Relaxed point defects in Ba4OF6 (P42/nmc)

Each is one defect in a periodic cell, named by the atoms that it adds and removes. Nearby atoms may have rearranged, and its site needn't be the most stable one. Unless it was free, the lattice is the bulk crystal's, which may come from another functional.

One F vacancy (Ba24F35O6, charge +1), loosely relaxed in r2SCAN:
65
Lattice="0 8.7012 6.2549 8.7012 0 6.2549 8.7012 8.7012 -6.2549" pbc="T T T"
F 8.61 9.027 -4.722
Ba 8.653 10.872 -2.814
F 6.532 6.519 -1.767
F 4.12 4.619 -1.595
F 8.923 8.474 -1.576
F 12.854 8.469 -1.563
O 6.532 10.878 -1.572
F 8.933 13.269 -1.568
F 10.884 10.866 -1.496
F 2.184 2.176 -1.186
Ba 6.523 4.367 -0.27
Ba 6.495 8.652 -0.25
Ba 15.261 8.667 -0.25
Ba 2.182 4.463 0.167
Ba 10.877 8.73 0.241
Ba 10.882 12.964 0.257
F 6.491 6.498 1.354
F 4.446 4.011 1.529
O 10.875 6.552 1.547
F 8.451 8.949 1.539
F 13.314 8.968 1.548
O 10.886 15.174 1.539
F 8.445 4.11 1.579
F 4.575 8.945 1.587
F 8.463 12.806 1.563
F 13.309 12.803 1.568
F 10.873 10.847 1.751
Ba 8.653 6.556 2.835
Ba 13.098 6.552 2.839
Ba 4.38 6.509 2.853
Ba 8.686 15.201 2.885
Ba 13.08 15.21 2.879
Ba 4.412 2.166 3.437
Ba 8.774 2.187 3.425
Ba 4.31 10.881 3.42
Ba 8.721 10.866 3.391
Ba 12.988 10.881 3.402
F 6.52 6.525 4.495
F 15.231 15.23 4.498
O 6.532 2.181 4.692
F 4.147 4.561 4.693
F 8.94 4.619 4.667
F 4.114 8.425 4.671
F 8.93 8.453 4.707
F 12.802 8.469 4.689
O 6.516 10.864 4.696
F 8.925 13.282 4.701
F 12.808 13.296 4.699
F 10.86 10.894 4.894
Ba 6.547 4.397 6.005
Ba 6.526 8.674 5.993
Ba 15.209 13.095 6.017
Ba 2.188 8.596 6.441
Ba 10.864 8.782 6.532
Ba 10.866 13.025 6.533
F 6.514 6.526 7.631
F 15.275 15.256 7.625
F 8.588 4.023 7.783
O 10.864 6.552 7.811
F 4.46 9.015 7.796
F 8.43 8.963 7.85
F 13.284 12.822 7.833
F 10.875 10.898 8.063
Ba 8.659 6.513 9.109
F 8.958 8.432 10.92

One F vacancy (Ba24F35O6, charge -1), loosely relaxed in r2SCAN:
65
Lattice="0 8.7012 6.2549 8.7012 0 6.2549 8.7012 8.7012 -6.2549" pbc="T T T"
F 8.447 8.927 -4.667
Ba 8.731 10.878 -2.863
F 6.532 6.552 -1.779
F 4.079 4.608 -1.589
F 8.947 8.449 -1.566
O 6.524 10.869 -1.568
F 8.934 13.279 -1.561
F 12.807 8.346 -1.516
F 2.072 2.176 -1.393
F 10.845 10.864 -1.354
Ba 6.57 4.351 -0.283
Ba 15.237 8.628 -0.256
Ba 6.521 8.667 -0.263
Ba 2.158 4.294 0.25
Ba 10.884 8.725 0.261
Ba 10.876 13.009 0.253
F 6.524 6.554 1.332
F 8.588 4.2 1.487
F 8.473 8.946 1.536
O 10.856 15.214 1.546
O 2.192 6.502 1.562
O 10.884 6.539 1.572
F 13.3 8.925 1.574
F 4.578 8.961 1.567
F 8.469 12.799 1.551
F 13.289 12.797 1.553
F 10.906 10.865 1.748
F 2.142 2.173 1.791
Ba 4.399 6.533 2.872
Ba 8.646 6.532 2.858
Ba 13.081 6.52 2.873
Ba 8.677 15.214 2.861
Ba 13.076 15.175 2.854
Ba 8.611 2.208 3.32
Ba 4.343 2.121 3.408
Ba 4.278 10.891 3.432
Ba 8.775 10.859 3.375
Ba 13.03 10.864 3.378
F 6.521 6.62 4.514
F 15.234 15.187 4.483
O 6.56 10.894 4.566
F 9.051 13.292 4.641
F 4.086 4.616 4.712
F 8.915 4.591 4.655
F 4.104 8.486 4.722
F 8.953 8.474 4.694
F 12.821 8.464 4.684
F 12.851 13.247 4.692
O 6.5 2.139 4.809
F 10.913 10.864 4.898
Ba 6.506 4.416 5.947
Ba 15.238 13.064 5.995
Ba 6.487 8.784 6.06
Ba 10.881 8.716 6.524
Ba 2.163 8.754 6.521
Ba 10.922 13.022 6.525
F 6.525 6.541 7.615
F 15.23 15.194 7.631
F 8.433 4.115 7.811
F 8.503 8.894 7.817
F 13.301 12.811 7.824
F 4.494 8.806 7.892
F 10.854 10.871 8.017
Ba 8.675 6.513 9.107
F 8.92 8.447 10.936

One O vacancy (Ba24F36O5, charge +2), relaxed in r2SCAN:
65
Lattice="0 8.7012 6.2549 8.7012 0 6.2549 8.7012 8.7012 -6.2549" pbc="T T T"
F 8.443 8.946 -4.714
Ba 8.678 10.87 -2.853
F 6.535 6.527 -1.794
F 4.078 4.581 -1.569
F 8.984 8.458 -1.586
F 13.04 8.709 -1.585
O 6.515 10.853 -1.563
F 8.961 13.295 -1.557
F 2.197 2.178 -1.423
F 10.853 10.886 -1.411
Ba 6.525 4.405 -0.303
Ba 6.537 8.639 -0.268
Ba 15.22 8.468 -0.114
Ba 2.137 4.348 0.214
Ba 10.869 8.741 0.27
Ba 10.879 13.011 0.272
F 6.521 6.501 1.38
F 4.544 4.099 1.533
F 13.315 8.962 1.547
O 10.902 15.247 1.533
F 8.439 4.088 1.575
O 2.154 6.502 1.585
O 10.864 6.538 1.562
F 4.595 8.901 1.564
F 8.484 8.92 1.559
F 8.499 12.804 1.565
F 13.303 12.856 1.587
F 2.107 2.184 1.701
F 10.899 10.878 1.743
Ba 8.66 6.534 2.849
Ba 4.388 6.522 2.852
Ba 13.066 6.508 2.883
Ba 8.699 15.195 2.89
Ba 13.053 15.265 2.907
Ba 4.088 2.196 3.221
Ba 4.384 10.87 3.361
Ba 8.763 10.863 3.393
Ba 12.998 10.875 3.423
F 6.516 6.551 4.532
F 15.225 15.203 4.543
F 4.334 4.366 4.689
F 8.693 4.366 4.703
F 4.102 8.439 4.683
F 8.944 8.416 4.709
F 12.823 8.448 4.679
O 6.549 10.889 4.685
F 8.952 13.281 4.697
F 12.824 13.323 4.688
F 10.878 10.868 4.916
Ba 6.53 8.728 5.974
Ba 15.233 13.019 6.018
Ba 6.505 4.613 6.153
Ba 2.152 8.719 6.465
Ba 10.909 8.706 6.486
Ba 10.894 13.04 6.49
F 15.239 15.189 7.639
F 6.519 6.593 7.672
F 8.425 4.149 7.826
F 4.55 8.975 7.805
F 8.457 8.96 7.834
F 13.281 12.822 7.815
F 10.913 10.867 7.992
Ba 8.685 6.546 9.168
Ba 8.934 10.884 9.488
F 8.727 8.675 10.941

One O vacancy (Ba24F36O5, charge +1, atomic moments summing to 0.2 μB), relaxed in r2SCAN:
65
Lattice="0 8.7012 6.2549 8.7012 0 6.2549 8.7012 8.7012 -6.2549" pbc="T T T"
F 8.436 8.923 -4.706
Ba 8.693 10.871 -2.874
F 6.53 6.515 -1.774
F 4.104 4.576 -1.562
F 8.958 8.455 -1.58
F 12.878 8.547 -1.558
F 8.947 13.289 -1.567
F 2.193 2.176 -1.391
F 10.842 10.88 -1.388
Ba 6.529 4.388 -0.272
Ba 6.532 8.651 -0.273
Ba 15.21 8.534 -0.187
Ba 2.159 4.338 0.24
Ba 10.862 8.734 0.269
Ba 10.871 13.016 0.267
F 6.523 6.513 1.37
O 10.882 15.234 1.548
F 4.553 4.098 1.559
F 8.482 4.107 1.562
O 2.167 6.52 1.572
O 10.872 6.53 1.56
F 4.598 8.924 1.561
F 8.465 8.938 1.559
F 13.295 8.92 1.559
F 8.473 12.802 1.565
F 13.302 12.85 1.563
F 2.138 2.181 1.735
F 10.887 10.877 1.752
Ba 4.384 6.53 2.857
Ba 8.667 6.54 2.851
Ba 13.075 6.507 2.876
Ba 8.679 15.202 2.878
Ba 13.064 15.244 2.88
Ba 4.164 2.184 3.316
Ba 8.869 2.191 3.307
Ba 4.357 10.871 3.376
Ba 8.752 10.87 3.395
Ba 13.016 10.873 3.391
F 6.523 6.561 4.511
F 15.225 15.209 4.512
F 4.193 4.506 4.69
F 8.855 4.523 4.681
F 8.946 8.443 4.701
F 4.109 8.452 4.694
F 12.825 8.454 4.676
O 6.541 10.884 4.69
O 15.22 10.862 4.685
F 8.949 13.28 4.697
F 12.826 13.299 4.679
F 10.89 10.873 4.894
Ba 6.53 8.71 5.996
Ba 15.231 13.045 6
Ba 6.516 4.537 6.061
Ba 2.159 8.724 6.495
Ba 10.901 8.723 6.497
Ba 10.896 13.03 6.498
F 6.521 6.563 7.642
F 15.231 15.206 7.624
F 8.433 4.147 7.81
F 4.552 8.968 7.822
F 8.481 8.965 7.826
F 13.29 12.814 7.814
F 10.899 10.873 8.004
Ba 8.678 6.54 9.137
F 8.842 8.559 10.943

One Ba vacancy (Ba23F36O6, charge -2), loosely relaxed in r2SCAN:
65
Lattice="0 8.7012 6.2549 8.7012 0 6.2549 8.7012 8.7012 -6.2549" pbc="T T T"
F 7.922 9.012 -4.396
Ba 8.752 10.882 -2.854
F 6.504 6.513 -1.753
F 4.141 4.608 -1.557
F 8.941 13.317 -1.559
F 8.951 8.446 -1.51
F 12.79 8.447 -1.517
O 6.51 10.87 -1.531
F 10.863 10.845 -1.293
Ba 6.52 4.377 -0.263
Ba 6.529 8.663 -0.287
Ba 15.239 8.66 -0.298
Ba 2.175 4.237 0.263
Ba 10.876 8.727 0.285
Ba 10.877 13.052 0.287
F 6.524 6.536 1.359
F 4.58 8.953 1.497
F 8.397 12.767 1.549
F 13.344 12.781 1.544
F 4.631 4.102 1.571
F 8.463 4.114 1.551
O 10.878 6.5 1.565
F 13.248 8.934 1.557
F 8.439 8.953 1.573
F 10.878 10.868 1.773
F 2.177 2.37 1.95
O 10.873 14.875 1.934
Ba 13.099 6.516 2.843
Ba 8.643 15.305 2.825
Ba 13.11 15.312 2.819
Ba 4.357 6.519 2.852
Ba 8.666 6.507 2.854
Ba 8.724 2.126 3.388
Ba 4.299 2.173 3.423
Ba 4.289 10.851 3.401
Ba 8.738 10.908 3.395
Ba 13.054 10.891 3.365
F 6.542 6.5 4.452
F 4.34 8.494 4.51
F 15.224 15.175 4.472
F 8.967 8.459 4.643
O 6.525 2.201 4.721
F 4.101 4.626 4.703
F 8.927 4.608 4.689
F 12.821 8.453 4.652
O 6.542 10.908 4.674
F 8.903 13.301 4.71
F 12.838 13.282 4.687
F 10.857 2.324 4.752
F 10.902 10.875 4.865
Ba 6.528 4.38 5.971
Ba 6.516 8.671 5.96
Ba 15.221 13.079 5.969
Ba 10.885 8.716 6.49
Ba 10.875 13.018 6.482
F 6.567 6.509 7.551
F 15.182 15.184 7.567
F 8.526 8.941 7.731
F 8.433 4.107 7.811
O 10.875 6.516 7.77
F 13.264 12.812 7.802
F 10.877 10.874 7.961
F 5.113 9.026 8.094
Ba 8.668 6.53 9.094
F 8.716 8.482 10.776

One interstitial F atom (Ba24F37O6, charge -1), relaxed in r2SCAN:
67
Lattice="0 8.7012 6.2549 8.7012 0 6.2549 8.7012 8.7012 -6.2549" pbc="T T T"
F 8.436 8.912 -4.66
Ba 8.774 10.856 -2.866
F 6.538 6.472 -1.729
F 4.086 4.567 -1.558
F 8.973 8.428 -1.568
F 12.84 8.435 -1.575
O 6.555 10.847 -1.567
F 8.958 13.263 -1.562
F 2.091 2.172 -1.388
F 10.929 10.864 -1.407
Ba 6.544 8.628 -0.272
Ba 15.223 8.657 -0.266
Ba 6.517 4.255 -0.15
Ba 2.13 4.314 0.247
Ba 10.923 8.744 0.246
Ba 10.905 12.988 0.236
F 6.532 6.522 1.378
F 4.598 8.962 1.541
F 8.487 8.964 1.523
F 8.469 12.786 1.537
O 10.835 15.18 1.541
F 6.518 2.182 1.56
F 4.447 4.253 1.559
F 8.593 4.274 1.565
O 10.92 6.564 1.575
F 13.315 8.929 1.583
F 13.293 12.806 1.57
F 2.178 2.166 1.74
F 10.906 10.867 1.757
Ba 13.113 6.495 2.882
Ba 4.382 6.569 2.873
Ba 8.677 6.588 2.878
Ba 8.657 15.179 2.871
Ba 13.056 15.206 2.852
Ba 4.444 2.182 3.268
Ba 8.595 2.189 3.276
Ba 4.26 10.877 3.394
Ba 8.742 10.878 3.386
Ba 13.043 10.863 3.397
F 6.529 6.609 4.506
F 15.215 15.195 4.484
O 6.51 10.886 4.556
F 4.131 4.616 4.678
F 8.904 4.628 4.668
F 12.837 8.442 4.682
F 4.072 8.495 4.705
F 8.96 8.513 4.704
F 8.967 13.261 4.693
F 12.839 13.263 4.686
O 6.515 2.189 4.819
F 10.907 10.885 4.888
Ba 6.522 4.44 5.981
Ba 15.238 13.06 5.978
Ba 6.511 8.807 6.097
Ba 2.112 8.724 6.496
Ba 10.892 8.731 6.521
Ba 10.897 13.043 6.521
F 6.51 6.558 7.639
F 15.233 15.195 7.617
F 8.438 4.102 7.831
O 10.874 6.527 7.812
F 4.426 8.809 7.808
F 8.582 8.818 7.814
F 13.296 12.809 7.805
F 10.844 10.891 7.99
Ba 8.671 6.507 9.107
F 8.887 8.438 10.925

One interstitial O atom (Ba24F36O7, charge -2), loosely relaxed in r2SCAN:
67
Lattice="0 8.7012 6.2549 8.7012 0 6.2549 8.7012 8.7012 -6.2549" pbc="T T T"
F 8.418 8.896 -4.646
Ba 8.788 10.844 -2.87
F 6.545 6.5 -1.744
F 4.033 4.574 -1.576
F 8.987 8.415 -1.568
F 12.837 8.378 -1.561
O 6.563 10.838 -1.567
F 8.958 13.251 -1.561
F 2.088 2.165 -1.368
F 10.902 10.857 -1.392
Ba 6.557 8.613 -0.267
Ba 15.219 8.655 -0.28
Ba 6.516 4.171 -0.053
Ba 2.103 4.307 0.233
Ba 10.943 8.753 0.24
Ba 10.916 12.977 0.225
F 6.541 6.538 1.393
F 4.608 8.978 1.53
F 8.505 8.981 1.51
F 8.471 12.773 1.527
O 10.817 15.156 1.543
O 6.513 2.186 1.56
F 4.374 4.324 1.56
F 8.665 4.362 1.567
O 10.944 6.585 1.577
F 13.328 8.925 1.592
F 13.293 12.796 1.577
F 2.162 2.157 1.726
F 10.922 10.865 1.762
Ba 13.045 15.187 2.847
Ba 13.125 6.483 2.895
Ba 4.39 6.594 2.886
Ba 8.683 6.62 2.894
Ba 8.649 15.161 2.875
Ba 4.529 2.183 3.174
Ba 8.499 2.195 3.182
Ba 4.236 10.884 3.402
Ba 8.747 10.884 3.399
Ba 13.054 10.852 3.393
F 6.535 6.612 4.485
O 6.504 10.896 4.481
F 15.206 15.17 4.48
F 4.123 4.67 4.698
F 8.889 4.675 4.68
F 12.849 8.442 4.68
F 4.022 8.511 4.69
F 9.008 8.537 4.7
F 12.855 13.245 4.687
F 9.028 13.267 4.673
O 6.505 2.196 4.892
F 10.934 10.894 4.894
Ba 6.515 4.462 5.971
Ba 15.249 13.051 5.978
Ba 6.507 8.9 6.192
Ba 2.078 8.716 6.479
Ba 10.908 8.73 6.523
Ba 10.913 13.058 6.527
F 15.234 15.179 7.613
F 6.502 6.557 7.657
F 8.421 4.09 7.843
O 10.872 6.528 7.813
F 4.339 8.735 7.804
F 8.654 8.748 7.816
F 13.305 12.808 7.797
F 10.842 10.899 7.972
Ba 8.67 6.491 9.107
F 8.863 8.39 10.93

One interstitial O atom (Ba24F36O7, charge -1, atomic moments summing to 0.8 μB), relaxed in r2SCAN:
67
Lattice="0 8.7012 6.2549 8.7012 0 6.2549 8.7012 8.7012 -6.2549" pbc="T T T"
F 8.413 8.915 -4.684
Ba 8.759 10.847 -2.879
F 6.543 6.492 -1.723
F 4.082 4.589 -1.566
F 8.972 8.43 -1.568
F 12.816 8.414 -1.575
O 6.552 10.848 -1.569
F 8.958 13.25 -1.569
F 2.104 2.167 -1.391
F 10.91 10.857 -1.413
Ba 6.554 8.642 -0.258
Ba 15.212 8.656 -0.316
Ba 6.521 4.303 -0.096
Ba 2.127 4.324 0.23
Ba 10.891 12.975 0.243
Ba 10.916 8.75 0.254
F 6.541 6.556 1.414
F 8.484 8.988 1.549
O 10.821 15.165 1.539
O 6.517 2.183 1.561
F 4.405 4.295 1.56
F 8.643 4.324 1.566
O 10.936 6.579 1.579
F 13.324 8.943 1.563
F 4.616 8.978 1.565
F 8.456 12.778 1.556
F 13.295 12.778 1.55
F 2.144 2.158 1.705
F 10.89 10.866 1.781
Ba 13.045 15.182 2.847
Ba 13.126 6.508 2.875
Ba 4.374 6.573 2.888
Ba 8.698 6.6 2.894
Ba 8.65 15.186 2.864
Ba 4.396 2.177 3.215
Ba 8.632 2.19 3.231
Ba 4.288 10.888 3.432
Ba 8.744 10.89 3.435
Ba 13.036 10.853 3.394
F 6.532 6.599 4.51
F 15.208 15.185 4.473
O 6.504 2.18 4.717
F 4.109 4.617 4.683
F 8.902 4.627 4.665
F 12.851 8.443 4.686
F 4.073 8.498 4.71
F 8.97 8.518 4.72
O 6.521 10.896 4.658
F 12.853 13.248 4.687
F 8.987 13.286 4.694
F 10.916 10.893 4.899
Ba 6.511 4.413 5.94
Ba 15.249 13.065 5.978
Ba 6.508 8.77 6.144
Ba 2.099 8.702 6.479
Ba 10.911 8.736 6.525
Ba 10.918 13.055 6.526
F 6.501 6.51 7.634
F 15.234 15.211 7.593
F 8.423 4.083 7.806
O 10.872 6.529 7.813
F 4.375 8.757 7.809
F 8.623 8.778 7.814
F 13.325 12.806 7.822
F 10.89 10.899 7.995
Ba 8.665 6.488 9.102
F 8.882 8.43 10.909

One interstitial Ba atom (Ba25F36O6, charge +2), loosely relaxed in r2SCAN:
67
Lattice="0 8.7012 6.2549 8.7012 0 6.2549 8.7012 8.7012 -6.2549" pbc="T T T"
F 8.469 9.019 -4.812
Ba 8.615 10.893 -2.899
F 6.507 6.825 -1.95
F 4.159 4.675 -1.623
F 8.904 8.499 -1.569
F 8.917 13.311 -1.571
F 12.72 8.431 -1.533
F 2.498 2.178 -1.225
F 10.578 10.893 -1.188
Ba 6.561 4.76 -0.564
Ba 15.219 8.687 -0.354
Ba 6.508 8.787 -0.239
Ba 2.224 4.351 0.288
Ba 10.764 8.721 0.322
Ba 10.784 13.04 0.352
F 6.516 6.519 1.311
F 8.405 3.98 1.532
O 10.843 6.483 1.522
F 13.266 9.021 1.459
F 13.271 12.767 1.513
Ba 6.506 2.191 1.559
F 4.676 4.027 1.554
F 4.607 8.936 1.627
O 10.918 15.258 1.596
F 8.382 8.931 1.676
F 8.381 12.835 1.657
F 2.182 2.185 1.805
F 10.786 10.874 1.838
Ba 8.687 6.44 2.812
Ba 4.348 6.473 2.826
Ba 13.061 6.616 2.764
Ba 8.68 15.337 2.797
Ba 13.112 15.173 2.865
Ba 4.495 10.891 3.423
Ba 12.984 10.878 3.384
Ba 8.712 10.884 3.471
Ba 9.113 2.131 3.635
Ba 3.941 2.136 3.678
O 6.529 2.14 4.26
F 6.521 6.197 4.34
F 15.241 15.262 4.456
F 4.024 4.539 4.737
F 9.016 4.524 4.709
F 4.173 8.383 4.662
F 8.961 8.356 4.669
F 12.789 8.484 4.687
O 15.175 10.927 4.687
F 12.816 13.286 4.686
F 8.969 13.382 4.652
F 10.839 10.861 4.916
O 6.559 10.871 5.114
Ba 6.567 8.283 5.734
Ba 6.51 4.203 5.949
Ba 15.224 13.12 5.989
Ba 10.909 8.737 6.529
Ba 10.929 12.991 6.508
Ba 2.256 8.713 6.559
F 6.532 6.418 7.527
F 15.228 15.316 7.535
F 8.466 4.094 7.744
O 10.866 6.534 7.812
F 4.717 8.994 7.838
F 8.365 9.035 7.812
F 13.335 12.83 7.859
F 10.982 10.868 8.099
Ba 8.662 6.492 9.099
F 9.043 8.44 10.956

F in place of one O atom (Ba24F37O5, charge +1), loosely relaxed in r2SCAN:
66
Lattice="0 8.7012 6.2549 8.7012 0 6.2549 8.7012 8.7012 -6.2549" pbc="T T T"
F 8.445 8.949 -4.713
Ba 8.707 10.872 -2.859
F 6.531 6.526 -1.779
F 4.105 4.583 -1.564
F 8.957 8.456 -1.579
F 12.875 8.529 -1.56
F 8.95 13.288 -1.564
F 2.184 2.172 -1.384
F 10.865 10.879 -1.382
Ba 6.525 4.393 -0.277
Ba 6.529 8.657 -0.263
Ba 15.22 8.58 -0.216
Ba 2.169 4.328 0.244
Ba 10.863 8.733 0.267
Ba 10.87 13.014 0.272
F 6.523 6.517 1.372
O 10.889 15.234 1.55
F 4.573 4.099 1.569
F 8.46 4.103 1.572
O 2.164 6.515 1.576
O 10.875 6.53 1.559
F 4.588 8.931 1.564
F 8.467 8.937 1.56
F 13.302 8.943 1.552
F 8.468 12.81 1.567
F 13.307 12.823 1.556
F 2.166 2.181 1.758
F 10.886 10.875 1.755
Ba 4.385 6.533 2.856
Ba 8.671 6.541 2.856
Ba 13.078 6.513 2.87
Ba 8.68 15.209 2.869
Ba 13.076 15.232 2.88
Ba 4.22 2.179 3.34
Ba 8.824 2.184 3.34
Ba 4.351 10.873 3.383
Ba 8.748 10.871 3.391
Ba 13.01 10.876 3.402
F 6.524 6.54 4.507
F 15.229 15.215 4.512
F 6.521 2.182 4.688
F 4.179 4.522 4.691
F 8.876 4.531 4.682
F 4.109 8.449 4.696
F 8.944 8.445 4.704
F 12.818 8.455 4.681
O 6.541 10.884 4.691
O 15.222 10.861 4.685
F 8.948 13.287 4.697
F 12.819 13.297 4.687
F 10.881 10.873 4.903
Ba 6.525 4.482 6.037
Ba 6.529 8.698 5.984
Ba 15.229 13.046 5.999
Ba 2.172 8.733 6.505
Ba 10.893 8.724 6.509
Ba 10.89 13.025 6.509
F 6.522 6.535 7.622
F 15.23 15.229 7.607
F 8.439 4.12 7.805
F 4.58 8.959 7.832
F 8.451 8.958 7.84
F 13.288 12.816 7.817
F 10.874 10.875 8.026
Ba 8.67 6.528 9.131
F 8.873 8.528 10.945

F in place of one Ba atom (Ba23F37O6, charge -1), loosely relaxed in r2SCAN:
66
Lattice="0 8.7012 6.2549 8.7012 0 6.2549 8.7012 8.7012 -6.2549" pbc="T T T"
F 7.761 8.986 -4.312
Ba 8.49 6.627 -3.388
Ba 8.725 10.875 -2.886
F 6.478 6.526 -1.777
F 4.125 4.595 -1.561
F 8.945 13.287 -1.56
F 8.926 8.431 -1.533
F 12.777 8.423 -1.541
F 10.856 10.846 -1.314
Ba 6.508 4.37 -0.275
Ba 6.492 8.681 -0.28
Ba 15.212 8.682 -0.297
Ba 10.875 12.94 0.163
Ba 2.159 4.218 0.252
Ba 10.848 8.701 0.273
F 6.522 6.538 1.327
F 8.45 4.096 1.525
O 10.844 6.494 1.537
F 4.563 8.95 1.496
F 13.201 8.932 1.543
F 8.431 8.976 1.546
F 8.507 12.901 1.537
F 13.212 12.905 1.542
F 4.623 4.086 1.551
F 10.871 10.892 1.725
O 10.869 15.046 1.719
F 10.819 16.516 1.744
F 2.151 2.33 1.929
Ba 4.366 6.519 2.827
Ba 8.64 6.489 2.842
Ba 13.02 6.506 2.856
Ba 13.253 15.333 2.853
Ba 13.055 10.892 3.343
Ba 8.697 2.113 3.384
Ba 4.298 2.163 3.364
Ba 4.265 10.835 3.407
Ba 8.731 10.915 3.366
F 6.53 6.484 4.453
F 4.342 8.471 4.522
F 15.234 15.166 4.478
F 8.964 8.475 4.604
F 12.814 8.479 4.631
O 6.556 10.911 4.642
F 12.814 13.336 4.642
F 8.93 13.363 4.64
O 6.478 2.203 4.732
F 10.831 2.304 4.747
F 4.069 4.599 4.678
F 8.899 4.594 4.686
O 15.196 10.898 4.726
F 10.897 10.891 4.822
Ba 6.542 8.669 5.933
Ba 6.518 4.382 5.971
Ba 15.203 13.072 5.991
Ba 10.877 8.718 6.471
Ba 10.858 12.997 6.487
F 6.6 6.499 7.574
F 15.131 15.179 7.592
O 10.885 6.511 7.745
F 8.536 8.917 7.728
F 8.41 4.105 7.822
F 13.251 12.806 7.793
F 10.859 10.861 7.958
F 5.199 8.984 8.128
Ba 8.721 6.542 9.093
F 8.687 8.473 10.8

F in place of one Ba atom (Ba23F37O6, charge -3), loosely relaxed in r2SCAN:
66
Lattice="0 8.7012 6.2549 8.7012 0 6.2549 8.7012 8.7012 -6.2549" pbc="T T T"
F 7.934 9.015 -4.382
Ba 8.79 10.841 -2.861
F 8.976 13.163 -1.778
F 6.496 6.551 -1.743
F 4.138 4.615 -1.518
F 8.979 8.46 -1.498
F 12.857 8.491 -1.492
O 6.547 10.904 -1.53
F 10.894 10.916 -1.249
Ba 6.524 4.409 -0.266
Ba 15.406 8.581 -0.306
Ba 6.562 8.722 -0.292
F 8.698 15.052 0.123
Ba 2.193 4.223 0.293
Ba 10.925 8.792 0.292
Ba 10.721 13.217 0.302
F 6.521 6.571 1.358
F 8.478 4.181 1.537
O 2.222 6.526 1.504
F 4.607 8.979 1.521
F 4.658 4.125 1.615
O 10.857 6.554 1.564
F 8.464 8.97 1.592
F 13.261 8.983 1.596
F 8.313 12.63 1.631
F 13.437 12.839 1.565
F 10.884 10.936 1.772
F 2.239 2.325 1.947
O 10.904 14.649 2.298
Ba 8.598 15.28 2.747
Ba 8.664 6.548 2.845
Ba 13.139 15.333 2.836
Ba 4.377 6.543 2.868
Ba 13.023 6.561 2.918
Ba 8.742 2.214 3.358
Ba 4.316 10.883 3.403
Ba 8.789 10.902 3.445
Ba 13.088 10.982 3.363
Ba 4.33 2.196 3.487
F 15.24 15.2 4.376
F 6.557 6.523 4.46
F 4.333 8.508 4.531
O 6.57 2.221 4.734
F 4.092 4.687 4.746
F 8.977 4.661 4.687
F 9.013 8.455 4.666
F 12.834 8.52 4.697
O 6.555 10.92 4.698
F 12.942 13.328 4.742
F 10.874 2.348 4.751
F 8.874 13.268 4.758
F 10.953 10.904 4.899
Ba 6.553 4.398 5.989
Ba 6.523 8.689 5.976
Ba 15.349 13.187 5.977
Ba 10.936 13.097 6.437
Ba 10.908 8.758 6.529
F 6.647 6.543 7.557
F 14.943 15.227 7.608
F 8.54 9.021 7.694
F 8.481 4.088 7.766
F 13.265 12.845 7.839
F 10.905 10.948 7.951
F 5.069 9.073 8.067
Ba 8.733 6.525 9.145
F 8.775 8.596 10.618

O in place of one Ba atom (Ba23F36O7, charge -2), loosely relaxed in r2SCAN:
66
Lattice="0 8.7012 6.2549 8.7012 0 6.2549 8.7012 8.7012 -6.2549" pbc="T T T"
F 7.908 9.046 -4.402
Ba 8.748 10.924 -2.883
F 6.493 6.563 -1.788
F 4.12 4.655 -1.589
F 12.804 8.49 -1.552
F 8.963 13.351 -1.585
F 8.948 8.482 -1.545
F 10.872 10.9 -1.317
Ba 6.491 4.412 -0.288
Ba 6.519 8.717 -0.321
Ba 15.257 8.717 -0.316
Ba 2.173 4.259 0.23
Ba 10.876 8.754 0.245
Ba 10.887 13.047 0.27
F 6.52 6.583 1.32
F 4.609 4.147 1.55
F 8.456 4.16 1.522
O 10.874 6.545 1.527
F 4.572 8.998 1.46
F 8.438 9.003 1.533
F 13.244 8.97 1.527
F 8.388 12.821 1.507
F 13.38 12.829 1.483
O 10.869 15.301 1.554
F 10.878 10.869 1.735
F 2.179 2.376 1.911
O 10.881 14.226 2.62
Ba 4.358 6.564 2.823
Ba 8.663 6.554 2.81
Ba 13.083 6.557 2.814
Ba 8.593 15.326 2.836
Ba 13.169 15.341 2.819
Ba 8.72 2.166 3.348
Ba 13.05 10.962 3.323
Ba 4.308 2.215 3.385
Ba 4.286 10.896 3.364
Ba 8.747 10.98 3.354
F 6.547 6.548 4.408
F 15.243 15.229 4.446
F 4.344 8.54 4.468
F 8.944 4.654 4.648
F 8.97 8.516 4.592
F 12.819 8.506 4.615
O 6.541 10.95 4.63
O 6.523 2.246 4.686
F 10.855 2.355 4.715
F 4.103 4.656 4.674
O 15.214 10.918 4.695
F 8.832 13.326 4.725
F 12.909 13.312 4.699
F 10.901 10.924 4.826
Ba 6.552 4.432 5.926
Ba 6.516 8.713 5.917
Ba 15.236 13.121 5.949
Ba 10.882 8.759 6.448
Ba 10.877 13.082 6.409
F 6.595 6.549 7.531
F 15.171 15.227 7.55
O 10.886 6.55 7.722
F 8.532 8.979 7.695
F 8.449 4.148 7.784
F 13.265 12.857 7.776
F 10.875 10.93 7.908
F 5.139 9.066 8.073
Ba 8.698 6.577 9.069
F 8.718 8.528 10.745
